Relaxed structures from a DFT study of N on S's site beside a vacancy of S in the same plane in free-standing monolayer 2H-MoS2

They can include metastable forms and reference structures, such as a clean host or a free molecule. Learned potentials proposed many of the starting structures, and made any amorphous part.

A slab (Mo36NS70, net moment 1 μB), relaxed in rev-vdW-DF2:
107
Lattice="19.0201 0 0 -9.5101 16.4719 0 0 0 19" pbc="T T F"
S -0.019 1.814 7.774
S -1.592 4.571 7.917
S 3.184 1.831 7.993
S 15.858 1.828 7.974
S 1.578 4.61 7.963
S 14.269 4.597 8.007
S -3.187 7.31 8
S 0.016 7.314 7.989
S -1.583 10.072 8.042
S -7.924 15.544 8.015
S 7.919 15.547 8.025
S -4.741 15.55 8.038
S 6.346 1.838 8.061
S 9.513 1.839 8.076
S 12.682 1.837 8.056
S 4.749 4.589 8.061
S 7.924 4.583 8.087
S 11.096 4.584 8.077
S 3.174 7.324 8.065
S 6.339 7.322 8.091
S 9.505 7.321 8.093
S 12.672 7.321 8.069
S -4.761 10.062 8.06
S 1.593 10.065 8.063
S 4.757 10.063 8.088
S 7.922 10.062 8.093
S 11.09 10.062 8.082
S -6.34 12.804 8.061
S -3.166 12.81 8.058
S 0.007 12.814 8.065
S 3.173 12.808 8.078
S 6.339 12.806 8.078
S 9.505 12.803 8.066
S -1.577 15.56 8.064
S 1.588 15.559 8.069
S 4.75 15.551 8.051
Mo 0.001 0.093 9.525
Mo -1.49 2.741 9.455
Mo 1.49 2.719 9.469
Mo -3.112 5.469 9.52
Mo -0.057 5.457 9.498
Mo 3.162 0.009 9.576
Mo 6.336 0.002 9.621
Mo 9.515 0.004 9.637
Mo 12.694 0.008 9.625
Mo 15.863 0.021 9.587
Mo 4.73 2.746 9.604
Mo 7.921 2.747 9.643
Mo 11.109 2.751 9.637
Mo 14.314 2.767 9.575
Mo 3.13 5.478 9.608
Mo 12.706 5.49 9.627
Mo -4.743 8.221 9.618
Mo -1.584 8.202 9.569
Mo 1.569 8.217 9.613
Mo -6.337 10.979 9.638
Mo -3.168 10.972 9.62
Mo 0 10.973 9.623
Mo 3.166 10.976 9.647
Mo -7.929 13.738 9.613
Mo -4.755 13.729 9.62
Mo -1.584 13.726 9.629
Mo 1.588 13.728 9.639
Mo 4.76 13.735 9.639
Mo 7.931 13.746 9.625
Mo 6.325 5.487 9.65
Mo 9.515 5.49 9.656
Mo 4.744 8.229 9.652
Mo 7.922 8.235 9.664
Mo 11.1 8.234 9.652
Mo 6.339 10.984 9.657
Mo 9.51 10.986 9.65
N -0.037 1.885 10.466
S 3.067 1.848 11.116
S 15.974 1.913 11.094
S 1.438 4.498 11.095
S 14.379 4.573 11.14
S -3.114 7.243 11.137
S -0.05 7.224 11.126
S -7.958 15.623 11.134
S 7.96 15.634 11.145
S 6.309 1.831 11.189
S 9.518 1.834 11.205
S 12.735 1.852 11.174
S 4.704 4.558 11.187
S 7.917 4.571 11.218
S 11.126 4.574 11.208
S 3.132 7.293 11.193
S 6.326 7.312 11.225
S 9.517 7.318 11.226
S 12.706 7.312 11.202
S -4.74 10.049 11.193
S -1.584 10.024 11.167
S 1.567 10.041 11.196
S 4.746 10.063 11.221
S 7.926 10.073 11.226
S 11.104 10.071 11.215
S -6.343 12.828 11.191
S -3.172 12.806 11.189
S -0.003 12.803 11.197
S 3.172 12.816 11.209
S 6.35 12.836 11.208
S 9.516 12.839 11.198
S -4.778 15.573 11.173
S -1.591 15.559 11.195
S 1.598 15.566 11.2
S 4.783 15.588 11.186

A slab (Mo81NS160, net moment 1 μB), relaxed in r2SCAN+rVV10:
242
Lattice="28.5506 0 0 -14.2753 24.7256 0 0 0 19" pbc="T T F"
S -0.018 1.814 7.758
S -1.593 4.573 7.911
S 3.186 1.831 7.987
S 25.384 1.829 7.965
S 1.578 4.612 7.953
S 23.797 4.597 8.003
S -3.189 7.317 7.997
S 0.014 7.32 7.985
S -12.687 23.798 8.011
S -9.501 23.801 8.047
S 12.683 23.802 8.018
S 6.348 1.836 8.071
S 9.517 1.837 8.107
S 12.69 1.836 8.12
S 15.864 1.836 8.118
S 19.036 1.836 8.1
S 22.208 1.836 8.06
S 4.75 4.592 8.063
S 7.925 4.584 8.104
S 11.1 4.583 8.122
S 14.275 4.582 8.126
S 17.45 4.582 8.116
S 20.624 4.585 8.086
S 3.174 7.328 8.067
S 6.342 7.327 8.104
S 9.513 7.327 8.124
S 12.687 7.327 8.13
S 15.86 7.327 8.126
S 19.032 7.326 8.109
S 22.201 7.327 8.075
S -4.764 10.072 8.075
S -1.586 10.082 8.051
S 1.591 10.073 8.073
S 4.759 10.07 8.106
S 7.929 10.071 8.125
S 11.1 10.072 8.132
S 14.273 10.072 8.131
S 17.445 10.072 8.122
S 20.617 10.072 8.104
S -6.347 12.819 8.103
S -3.174 12.824 8.088
S 0.004 12.825 8.089
S 3.176 12.818 8.108
S 6.346 12.817 8.123
S 9.516 12.818 8.13
S 12.687 12.819 8.131
S 15.859 12.818 8.126
S 19.031 12.818 8.117
S -7.932 15.566 8.111
S -4.759 15.568 8.106
S -1.584 15.571 8.104
S 1.59 15.569 8.111
S 4.761 15.566 8.12
S 7.932 15.566 8.125
S 11.102 15.566 8.124
S 14.273 15.565 8.121
S 17.445 15.565 8.116
S -9.517 18.312 8.102
S -6.343 18.313 8.106
S -3.17 18.316 8.109
S 0.003 18.317 8.114
S 3.175 18.315 8.117
S 6.347 18.314 8.118
S 9.518 18.314 8.113
S 12.687 18.312 8.106
S 15.859 18.311 8.101
S -11.1 21.056 8.073
S -7.924 21.057 8.089
S -4.753 21.062 8.104
S -1.582 21.065 8.114
S 1.589 21.065 8.116
S 4.76 21.063 8.111
S 7.93 21.061 8.099
S 11.101 21.06 8.084
S 14.272 21.056 8.068
S -6.336 23.81 8.089
S -3.168 23.813 8.111
S 0.003 23.814 8.118
S 3.173 23.813 8.112
S 6.343 23.81 8.091
S 9.51 23.805 8.054
Mo -1.484 2.737 9.432
Mo 1.487 2.72 9.444
Mo 0.001 0.099 9.503
Mo -3.112 5.474 9.502
Mo -0.057 5.457 9.478
Mo 3.159 0.012 9.563
Mo 6.333 0.004 9.623
Mo 22.225 0.011 9.622
Mo 25.395 0.024 9.57
Mo 4.725 2.747 9.593
Mo 7.913 2.748 9.65
Mo 20.644 2.754 9.636
Mo 23.845 2.769 9.561
Mo 3.126 5.479 9.594
Mo 6.319 5.488 9.647
Mo 22.24 5.492 9.617
Mo -4.742 8.222 9.611
Mo -1.584 8.204 9.558
Mo 1.567 8.217 9.603
Mo -3.169 10.974 9.625
Mo -0.003 10.974 9.625
Mo -1.586 13.729 9.649
Mo -11.106 19.241 9.648
Mo 14.275 19.244 9.648
Mo -12.696 21.997 9.604
Mo -9.522 21.987 9.625
Mo -6.348 21.982 9.649
Mo 9.527 21.994 9.636
Mo 12.697 22.005 9.612
Mo 9.511 0.003 9.658
Mo 12.689 0.002 9.672
Mo 15.867 0.003 9.672
Mo 19.046 0.007 9.656
Mo 11.096 2.748 9.672
Mo 14.278 2.749 9.677
Mo 17.459 2.75 9.667
Mo 9.504 5.492 9.673
Mo 12.686 5.494 9.682
Mo 15.868 5.494 9.679
Mo 19.051 5.493 9.661
Mo 4.74 8.228 9.65
Mo 7.918 8.236 9.675
Mo 11.097 8.239 9.685
Mo 14.276 8.24 9.685
Mo 17.454 8.239 9.676
Mo 20.632 8.235 9.653
Mo -6.336 10.979 9.651
Mo 3.162 10.975 9.653
Mo 6.336 10.982 9.675
Mo 9.511 10.986 9.686
Mo 12.687 10.988 9.688
Mo 15.863 10.988 9.683
Mo 19.039 10.985 9.671
Mo -7.928 13.733 9.666
Mo -4.756 13.73 9.655
Mo 1.584 13.729 9.658
Mo 4.755 13.731 9.673
Mo 7.928 13.735 9.682
Mo 11.102 13.737 9.685
Mo 14.275 13.738 9.682
Mo 17.449 13.737 9.676
Mo -9.518 16.486 9.666
Mo -6.344 16.483 9.663
Mo -3.172 16.481 9.662
Mo 0.001 16.481 9.665
Mo 3.173 16.482 9.672
Mo 6.345 16.485 9.677
Mo 9.518 16.488 9.677
Mo 12.689 16.49 9.674
Mo 15.861 16.489 9.669
Mo -7.933 19.234 9.655
Mo -4.759 19.232 9.662
Mo -1.585 19.231 9.668
Mo 1.589 19.232 9.671
Mo 4.762 19.234 9.671
Mo 7.936 19.238 9.666
Mo 11.107 19.244 9.658
Mo -3.173 21.98 9.665
Mo 0.002 21.981 9.671
Mo 3.178 21.982 9.669
Mo 6.353 21.986 9.656
N -0.039 1.888 10.438
S 3.057 1.852 11.088
S 25.51 1.916 11.062
S 1.431 4.493 11.064
S 23.916 4.573 11.113
S -3.111 7.241 11.114
S -0.052 7.219 11.099
S -12.729 23.887 11.107
S 12.729 23.898 11.117
S 6.294 1.834 11.177
S 9.495 1.832 11.215
S 12.685 1.832 11.229
S 15.873 1.834 11.227
S 19.066 1.84 11.208
S 22.274 1.856 11.156
S 4.693 4.557 11.166
S 7.899 4.571 11.212
S 11.091 4.576 11.232
S 14.279 4.578 11.235
S 17.469 4.579 11.224
S 20.668 4.578 11.194
S 3.125 7.288 11.172
S 6.315 7.309 11.214
S 9.502 7.319 11.234
S 12.686 7.323 11.24
S 15.87 7.324 11.236
S 19.055 7.32 11.219
S 22.243 7.31 11.184
S -4.736 10.041 11.185
S -1.584 10.018 11.154
S 1.562 10.034 11.183
S 4.736 10.054 11.215
S 7.917 10.065 11.235
S 11.098 10.07 11.242
S 14.278 10.072 11.241
S 17.458 10.07 11.232
S 20.638 10.063 11.214
S -6.335 12.808 11.213
S -3.166 12.796 11.197
S -0.006 12.795 11.198
S 3.16 12.803 11.217
S 6.336 12.813 11.232
S 9.513 12.82 11.24
S 12.689 12.823 11.241
S 15.865 12.823 11.236
S 19.041 12.818 11.227
S -7.929 15.568 11.221
S -4.756 15.56 11.215
S -1.587 15.556 11.213
S 1.583 15.558 11.22
S 4.756 15.564 11.229
S 7.931 15.572 11.235
S 11.105 15.577 11.234
S 14.277 15.578 11.231
S 17.449 15.575 11.226
S -9.522 18.329 11.212
S -6.349 18.319 11.215
S -3.174 18.313 11.219
S 0 18.312 11.223
S 3.175 18.316 11.227
S 6.351 18.323 11.227
S 9.525 18.332 11.223
S 12.695 18.337 11.216
S 15.86 18.336 11.211
S -11.117 21.096 11.181
S -7.945 21.077 11.198
S -4.767 21.067 11.214
S -1.588 21.064 11.224
S 1.591 21.066 11.226
S 4.771 21.073 11.221
S 7.949 21.084 11.208
S 11.122 21.101 11.19
S 14.279 21.104 11.178
S -9.554 23.835 11.159
S -6.367 23.818 11.198
S -3.181 23.812 11.22
S 0.003 23.813 11.227
S 3.188 23.817 11.221
S 6.374 23.829 11.199
S 9.556 23.85 11.165

A slab (Mo36NS70, charge -1), relaxed in rev-vdW-DF2:
107
Lattice="19.0201 0 0 -9.5101 16.4719 0 0 0 19" pbc="T T F"
S -0.015 1.807 7.77
S -1.591 4.551 7.918
S 3.182 1.833 7.993
S 15.86 1.829 7.968
S 1.573 4.6 7.962
S 14.269 4.595 8.011
S -3.184 7.306 8.002
S 0.013 7.309 7.994
S -1.583 10.073 8.046
S -7.927 15.544 8.013
S 7.925 15.545 8.017
S -4.745 15.552 8.043
S 6.344 1.837 8.063
S 9.512 1.837 8.079
S 12.682 1.835 8.052
S 4.751 4.588 8.059
S 7.924 4.581 8.092
S 11.096 4.583 8.079
S 3.172 7.32 8.067
S 6.338 7.322 8.097
S 9.506 7.321 8.1
S 12.674 7.323 8.074
S -4.759 10.062 8.067
S 1.592 10.062 8.069
S 4.757 10.063 8.095
S 7.922 10.062 8.099
S 11.092 10.062 8.089
S -6.341 12.806 8.065
S -3.168 12.812 8.064
S 0.007 12.814 8.071
S 3.174 12.808 8.083
S 6.341 12.807 8.081
S 9.507 12.801 8.069
S -1.579 15.56 8.07
S 1.589 15.558 8.074
S 4.756 15.552 8.052
Mo -0.003 0.1 9.517
Mo -1.474 2.716 9.454
Mo 1.486 2.72 9.467
Mo -3.098 5.467 9.518
Mo -0.068 5.453 9.5
Mo 3.156 0.01 9.578
Mo 6.333 0.004 9.625
Mo 9.515 0.003 9.641
Mo 12.697 0.009 9.626
Mo 15.873 0.023 9.582
Mo 4.729 2.749 9.605
Mo 7.92 2.745 9.647
Mo 11.111 2.749 9.637
Mo 14.307 2.773 9.571
Mo 3.133 5.473 9.605
Mo 12.706 5.49 9.627
Mo -4.738 8.218 9.622
Mo -1.585 8.203 9.573
Mo 1.568 8.211 9.617
Mo -6.335 10.981 9.644
Mo -3.168 10.974 9.625
Mo 0 10.972 9.628
Mo -7.931 13.74 9.617
Mo -4.758 13.731 9.625
Mo -1.584 13.726 9.634
Mo 1.589 13.728 9.643
Mo 4.762 13.738 9.642
Mo 7.935 13.745 9.626
Mo 6.324 5.486 9.653
Mo 9.516 5.488 9.66
Mo 4.741 8.227 9.657
Mo 7.921 8.234 9.669
Mo 11.102 8.234 9.657
Mo 3.165 10.976 9.652
Mo 6.339 10.986 9.662
Mo 9.511 10.985 9.656
N -0.034 1.89 10.499
S 3.056 1.854 11.116
S 15.977 1.922 11.09
S 1.434 4.494 11.099
S 14.386 4.575 11.139
S -3.106 7.237 11.147
S -0.058 7.217 11.132
S -7.97 15.633 11.139
S 7.972 15.641 11.148
S 6.303 1.833 11.193
S 9.52 1.833 11.207
S 12.74 1.853 11.174
S 4.701 4.558 11.19
S 7.916 4.569 11.22
S 11.13 4.572 11.21
S 3.13 7.284 11.197
S 6.323 7.311 11.228
S 9.518 7.317 11.23
S 12.711 7.309 11.205
S -4.737 10.047 11.198
S -1.585 10.023 11.171
S 1.566 10.036 11.2
S 4.745 10.063 11.224
S 7.926 10.074 11.23
S 11.105 10.072 11.221
S -6.346 12.832 11.197
S -3.174 12.808 11.194
S -0.003 12.803 11.201
S 3.174 12.818 11.212
S 6.354 12.841 11.211
S 9.515 12.842 11.202
S -4.786 15.577 11.175
S -1.593 15.56 11.199
S 1.601 15.568 11.203
S 4.794 15.595 11.184

A slab (Mo81NS160, charge -1), relaxed in r2SCAN+rVV10:
242
Lattice="28.5506 0 0 -14.2753 24.7256 0 0 0 19" pbc="T T F"
S -0.015 1.809 7.749
S -1.592 4.552 7.903
S 1.572 4.602 7.949
S 3.182 1.833 7.985
S 25.389 1.831 7.954
S 23.798 4.597 8.002
S -3.185 7.311 7.995
S 0.011 7.314 7.986
S -12.691 23.799 8.005
S 12.689 23.801 8.007
S 6.346 1.835 8.072
S 9.516 1.835 8.113
S 12.689 1.835 8.128
S 15.864 1.835 8.125
S 19.037 1.835 8.103
S 22.21 1.835 8.053
S 4.751 4.59 8.058
S 7.924 4.582 8.109
S 11.1 4.581 8.131
S 14.276 4.581 8.134
S 17.452 4.581 8.122
S 20.625 4.584 8.085
S 3.171 7.323 8.066
S 6.339 7.326 8.109
S 9.511 7.326 8.133
S 12.687 7.326 8.14
S 15.861 7.326 8.135
S 19.035 7.325 8.116
S 22.203 7.328 8.077
S -4.761 10.069 8.079
S -1.586 10.082 8.051
S 1.589 10.068 8.077
S 4.756 10.068 8.112
S 7.927 10.07 8.133
S 11.099 10.072 8.142
S 14.274 10.072 8.142
S 17.447 10.071 8.132
S 20.619 10.072 8.111
S -6.345 12.818 8.111
S -3.173 12.825 8.094
S 0.004 12.825 8.095
S 3.174 12.817 8.115
S 6.344 12.817 8.131
S 9.515 12.818 8.14
S 12.687 12.819 8.141
S 15.86 12.819 8.137
S 19.033 12.819 8.127
S -7.931 15.566 8.12
S -4.758 15.569 8.114
S -1.584 15.571 8.112
S 1.59 15.569 8.119
S 4.76 15.566 8.129
S 7.931 15.567 8.134
S 11.101 15.567 8.134
S 14.273 15.566 8.13
S 17.447 15.566 8.126
S -9.517 18.314 8.11
S -6.343 18.314 8.114
S -3.17 18.317 8.118
S 0.003 18.317 8.122
S 3.175 18.316 8.126
S 6.347 18.315 8.125
S 9.518 18.316 8.121
S 12.687 18.314 8.112
S 15.861 18.312 8.108
S -11.103 21.059 8.076
S -7.926 21.059 8.095
S -4.754 21.062 8.112
S -1.583 21.064 8.122
S 1.589 21.064 8.124
S 4.76 21.063 8.118
S 7.932 21.063 8.104
S 11.104 21.063 8.084
S 14.273 21.054 8.07
S -9.506 23.804 8.05
S -6.338 23.81 8.096
S -3.169 23.812 8.119
S 0.002 23.813 8.125
S 3.174 23.812 8.118
S 6.346 23.811 8.094
S 9.517 23.808 8.052
Mo -1.471 2.716 9.425
Mo 1.481 2.72 9.44
Mo -0.004 0.106 9.491
Mo -3.095 5.468 9.494
Mo -0.072 5.454 9.474
Mo 3.152 0.014 9.563
Mo 6.329 0.005 9.627
Mo 22.231 0.014 9.621
Mo 25.407 0.028 9.562
Mo 4.723 2.751 9.593
Mo 20.647 2.752 9.635
Mo 23.842 2.777 9.552
Mo 3.127 5.474 9.588
Mo 6.316 5.486 9.649
Mo 22.241 5.493 9.614
Mo -4.736 8.216 9.612
Mo -1.585 8.204 9.557
Mo 1.564 8.209 9.604
Mo -3.167 10.973 9.629
Mo -0.003 10.972 9.628
Mo -12.7 22 9.606
Mo -9.526 21.99 9.63
Mo 9.531 21.999 9.637
Mo 12.701 22.005 9.611
Mo 9.509 0.002 9.665
Mo 12.688 0.001 9.68
Mo 15.868 0.002 9.678
Mo 19.048 0.006 9.66
Mo 7.91 2.745 9.655
Mo 11.095 2.746 9.68
Mo 14.278 2.747 9.685
Mo 17.461 2.748 9.672
Mo 9.502 5.49 9.68
Mo 12.686 5.492 9.691
Mo 15.869 5.492 9.687
Mo 19.055 5.491 9.665
Mo 4.735 8.225 9.653
Mo 7.915 8.234 9.682
Mo 11.096 8.238 9.695
Mo 14.276 8.239 9.695
Mo 17.457 8.238 9.684
Mo 20.636 8.235 9.658
Mo -6.332 10.977 9.657
Mo 3.159 10.973 9.658
Mo 6.333 10.98 9.682
Mo 9.509 10.985 9.695
Mo 12.687 10.988 9.698
Mo 15.865 10.987 9.693
Mo 19.042 10.985 9.68
Mo -7.926 13.733 9.675
Mo -4.754 13.73 9.662
Mo -1.585 13.729 9.655
Mo 1.583 13.729 9.665
Mo 4.753 13.73 9.681
Mo 7.926 13.735 9.691
Mo 11.101 13.738 9.695
Mo 14.275 13.739 9.692
Mo 17.45 13.737 9.686
Mo -9.516 16.488 9.675
Mo -6.343 16.484 9.672
Mo -3.171 16.482 9.67
Mo 0.001 16.481 9.673
Mo 3.172 16.482 9.68
Mo 6.344 16.486 9.685
Mo 9.518 16.49 9.686
Mo 12.689 16.492 9.682
Mo 15.862 16.491 9.678
Mo -11.106 19.245 9.655
Mo -7.933 19.237 9.662
Mo -4.759 19.233 9.67
Mo -1.585 19.231 9.676
Mo 1.588 19.232 9.679
Mo 4.762 19.235 9.679
Mo 7.936 19.241 9.672
Mo 11.108 19.248 9.662
Mo 14.276 19.245 9.653
Mo -6.35 21.983 9.656
Mo -3.174 21.98 9.673
Mo 0.002 21.98 9.679
Mo 3.179 21.982 9.675
Mo 6.355 21.988 9.66
N -0.036 1.893 10.464
S 3.045 1.858 11.087
S 25.516 1.928 11.057
S 1.423 4.491 11.065
S 23.926 4.576 11.11
S -3.101 7.231 11.119
S -0.062 7.21 11.102
S -12.743 23.898 11.11
S 12.74 23.906 11.117
S 6.286 1.836 11.18
S 9.491 1.831 11.221
S 12.684 1.831 11.237
S 15.876 1.833 11.234
S 19.072 1.839 11.21
S 22.283 1.859 11.154
S 4.686 4.557 11.167
S 7.893 4.569 11.217
S 11.089 4.574 11.239
S 14.28 4.576 11.243
S 17.473 4.576 11.23
S 20.676 4.575 11.195
S 3.12 7.277 11.175
S 6.309 7.305 11.218
S 9.498 7.316 11.241
S 12.685 7.321 11.249
S 15.873 7.321 11.244
S 19.061 7.317 11.225
S 22.249 7.305 11.187
S -4.73 10.034 11.188
S -1.584 10.013 11.155
S 1.558 10.025 11.186
S 4.731 10.049 11.22
S 7.913 10.063 11.242
S 17.461 10.069 11.241
S 20.643 10.06 11.221
S -6.331 12.806 11.22
S -3.165 12.794 11.203
S -0.007 12.791 11.203
S 3.157 12.8 11.223
S 6.333 12.812 11.24
S 9.511 12.82 11.249
S 15.867 12.823 11.246
S 19.044 12.818 11.236
S -7.927 15.569 11.229
S -4.755 15.56 11.223
S -1.587 15.555 11.221
S 1.582 15.557 11.228
S 4.754 15.564 11.237
S 7.93 15.574 11.243
S 11.104 15.579 11.243
S 14.277 15.581 11.239
S 17.45 15.577 11.235
S -9.523 18.333 11.219
S -6.349 18.321 11.224
S -3.174 18.313 11.227
S 0 18.312 11.232
S 3.175 18.317 11.235
S 6.352 18.326 11.234
S 9.526 18.337 11.229
S 12.694 18.341 11.222
S 15.86 18.34 11.218
S -11.123 21.103 11.187
S -7.949 21.081 11.204
S -4.769 21.068 11.222
S -1.588 21.064 11.232
S 1.592 21.066 11.233
S 4.773 21.075 11.227
S 7.953 21.09 11.211
S 11.127 21.109 11.193
S 14.278 21.108 11.18
S -9.563 23.841 11.161
S -6.373 23.82 11.204
S -3.183 23.812 11.228
S 0.003 23.812 11.235
S 3.191 23.818 11.226
S 6.381 23.832 11.201
S 9.57 23.86 11.162
S 11.096 10.069 11.251
S 14.278 10.071 11.251
S 12.689 12.824 11.25

A slab (Mo36NS70, charge -2, net moment 1 μB), relaxed in rev-vdW-DF2:
107
Lattice="19.0201 0 0 -9.5101 16.4719 0 0 0 19" pbc="T T F"
S -0.009 1.815 7.769
S -1.584 4.562 7.914
S 1.604 4.582 7.939
S 3.177 1.831 7.998
S 12.67 1.826 8.043
S 15.858 1.829 7.964
S 14.249 4.583 7.995
S -3.173 7.303 8.009
S 0.015 7.35 7.971
S -1.585 10.077 8.048
S -7.931 15.55 8.021
S -4.749 15.551 8.05
S 7.927 15.553 8.025
S 6.343 1.831 8.063
S 9.506 1.831 8.076
S 4.763 4.582 8.051
S 7.926 4.578 8.089
S 11.091 4.578 8.076
S 3.18 7.324 8.054
S 6.345 7.323 8.093
S 9.511 7.321 8.1
S 12.678 7.319 8.076
S -4.755 10.058 8.072
S 1.594 10.076 8.063
S 4.761 10.07 8.092
S 7.926 10.066 8.102
S 11.096 10.063 8.095
S -6.341 12.807 8.074
S -3.17 12.813 8.071
S 0.003 12.817 8.073
S 3.175 12.815 8.084
S 6.343 12.814 8.084
S 9.508 12.805 8.077
S -1.584 15.557 8.073
S 1.583 15.555 8.073
S 4.756 15.556 8.054
Mo -0.007 0.115 9.522
Mo -1.503 2.728 9.454
Mo 1.481 2.717 9.471
Mo 15.886 5.414 9.509
Mo -0.018 5.483 9.452
Mo 3.157 0.013 9.584
Mo 6.331 0.002 9.63
Mo 9.51 0.001 9.641
Mo 12.69 0.007 9.625
Mo 15.868 0.031 9.586
Mo 4.733 2.748 9.604
Mo 7.918 2.742 9.645
Mo 11.104 2.743 9.633
Mo 14.29 2.764 9.564
Mo 3.145 5.47 9.588
Mo 6.329 5.485 9.648
Mo 12.702 5.479 9.624
Mo -4.733 8.21 9.62
Mo -1.573 8.209 9.572
Mo 1.574 8.221 9.601
Mo 4.746 8.229 9.648
Mo -6.331 10.98 9.65
Mo -3.165 10.977 9.631
Mo -0.001 10.978 9.628
Mo 3.167 10.982 9.649
Mo -7.931 13.742 9.625
Mo -4.757 13.733 9.633
Mo -1.586 13.727 9.64
Mo 1.586 13.73 9.645
Mo 4.762 13.743 9.644
Mo 7.935 13.75 9.631
Mo 9.515 5.485 9.659
Mo 7.925 8.235 9.668
Mo 11.105 8.23 9.659
Mo 6.341 10.991 9.662
Mo 9.514 10.987 9.66
N -0.043 1.894 10.504
S 3.058 1.86 11.12
S 15.962 1.936 11.104
S 1.44 4.509 11.085
S -3.103 7.207 11.13
S -0.038 7.216 11.119
S -7.973 15.639 11.145
S 6.303 1.833 11.194
S 9.516 1.831 11.207
S 12.73 1.847 11.171
S 14.373 4.55 11.152
S 4.703 4.561 11.183
S 7.915 4.567 11.218
S 11.127 4.566 11.208
S 3.131 7.282 11.179
S 6.324 7.311 11.222
S 9.52 7.314 11.229
S 12.717 7.3 11.202
S -4.732 10.04 11.201
S -1.581 10.022 11.173
S 1.569 10.037 11.194
S 4.746 10.062 11.22
S 7.927 10.074 11.231
S 11.108 10.068 11.223
S -6.346 12.831 11.204
S -3.174 12.808 11.201
S -0.003 12.803 11.204
S 3.174 12.821 11.212
S 6.353 12.845 11.214
S 9.515 12.844 11.206
S -4.787 15.579 11.183
S -1.594 15.56 11.203
S 1.597 15.567 11.204
S 4.79 15.601 11.185
S 7.968 15.651 11.152
